Relaxed structures: P63/mmc Ru(10-10) on Cmcm TiSi2(001)

4 cells of Ru(10-10) on 2 of TiSi2(001), with [2-423] along [1-10]; the film is strained by +2.9% and +0.3% in the plane and −0.8% along its normal. The learned potential PET-MAD placed the film on the substrate, for up to three pairs of terminations. DFT then relaxed up to 6 Å on each side of the interface, with the rest of the substrate held and the rest of the film rigid, and the same atoms of each slab alone.

The interface (Ru40Si28Ti14), relaxed in r2SCAN+rVV10:
82
Lattice="-1.7612 6.7505 0 -7.0448 0 0 0 0 35.84" pbc="T T F"
Si -5.283 0.593 6.753
Si -1.761 0.593 6.753
Si -7.045 3.375 6.904
Si -3.523 3.375 6.904
Ti -5.282 5.375 6.953
Ti -1.759 5.375 6.953
Ti -7.044 1.374 8.637
Ti -3.521 1.374 8.637
Si -5.28 3.388 8.611
Si -1.758 3.388 8.611
Si -7.044 5.963 8.67
Si -3.522 5.963 8.67
Si -5.284 0.813 10.424
Si -1.762 0.813 10.424
Si -7.045 3.367 10.427
Si -3.523 3.367 10.427
Ti -5.283 5.349 10.452
Ti -1.761 5.349 10.452
Ti -7.045 1.392 12.185
Ti -3.522 1.392 12.185
Si -5.284 3.379 12.185
Si -1.761 3.379 12.185
Si -7.045 5.962 12.185
Si -3.522 5.962 12.185
Si -5.298 0.797 13.95
Si -1.734 0.773 13.965
Si -7.057 3.363 13.991
Si -3.521 3.386 13.983
Ti -5.285 5.372 13.986
Ti -1.761 5.372 13.96
Ti -3.504 1.385 15.651
Ti -7.034 1.342 15.763
Si -5.314 3.347 15.752
Si -1.753 3.381 15.803
Si -3.483 6.04 15.819
Si -7.071 6.053 15.77
Ti -5.339 5.363 17.424
Si -4.985 0.945 17.648
Si -3.567 3.043 17.626
Ti -1.714 5.366 17.612
Si -7.086 3.284 17.678
Si -1.899 0.924 17.752
Ru -6.873 1.209 19.032
Ru -1.933 2.99 19.346
Ru -4.061 4.599 19.333
Ru -6.499 6.233 19.424
Ru -4.413 2.067 20.02
Ru -2.218 0.369 20.071
Ru -6.536 3.723 20.066
Ru -1.792 5.474 20.166
Ru -5.768 0.421 21.638
Ru -0.855 2.047 21.585
Ru -3.084 3.747 21.642
Ru -5.26 5.428 21.623
Ru -3.303 1.213 22.318
Ru -7.681 4.586 22.344
Ru -5.517 2.926 22.353
Ru -2.884 6.299 22.386
Ru -6.826 1.231 23.922
Ru -1.977 2.899 23.904
Ru -4.189 4.595 23.929
Ru -6.382 6.291 23.904
Ru -2.202 0.379 24.663
Ru -4.403 2.067 24.663
Ru -6.605 3.755 24.663
Ru -1.761 5.442 24.663
Ru -5.723 0.38 26.252
Ru -0.88 2.067 26.252
Ru -3.082 3.755 26.252
Ru -5.283 5.442 26.252
Ru -3.298 1.224 27.004
Ru -5.499 2.912 27.004
Ru -7.701 4.6 27.004
Ru -2.857 6.287 27.004
Ru -6.822 1.226 28.526
Ru -1.979 2.914 28.526
Ru -4.18 4.602 28.526
Ru -6.382 6.289 28.526
Ru -2.199 0.379 29.162
Ru -4.4 2.066 29.162
Ru -6.602 3.754 29.162
Ru -1.759 5.442 29.162

The strained slab of P63/mmc Ru(10-10) alone (Ru40), relaxed in r2SCAN+rVV10:
40
Lattice="-1.7612 6.7505 0 -7.0448 0 0 0 0 23.04" pbc="T T F"
Ru -6.809 1.179 6.645
Ru -1.966 2.867 6.645
Ru -4.167 4.555 6.645
Ru -6.369 6.242 6.645
Ru -2.186 0.337 7.289
Ru -4.388 2.025 7.289
Ru -6.589 3.712 7.289
Ru -1.746 5.4 7.289
Ru -5.708 0.336 8.82
Ru -0.865 2.024 8.82
Ru -3.067 3.711 8.82
Ru -5.268 5.399 8.82
Ru -3.287 1.18 9.564
Ru -5.488 2.868 9.564
Ru -7.69 4.555 9.564
Ru -2.847 6.243 9.564
Ru -6.81 1.18 11.154
Ru -1.966 2.868 11.154
Ru -4.168 4.556 11.154
Ru -6.369 6.243 11.154
Ru -2.187 0.336 11.882
Ru -4.388 2.024 11.882
Ru -6.59 3.711 11.882
Ru -1.747 5.399 11.882
Ru -5.708 0.336 13.47
Ru -0.865 2.024 13.47
Ru -3.067 3.712 13.47
Ru -5.268 5.399 13.47
Ru -3.283 1.181 14.222
Ru -5.484 2.869 14.222
Ru -7.686 4.556 14.222
Ru -2.843 6.244 14.222
Ru -6.807 1.183 15.744
Ru -1.964 2.871 15.744
Ru -4.165 4.559 15.744
Ru -6.367 6.246 15.744
Ru -2.184 0.336 16.38
Ru -4.386 2.023 16.38
Ru -6.587 3.711 16.38
Ru -1.744 5.398 16.38
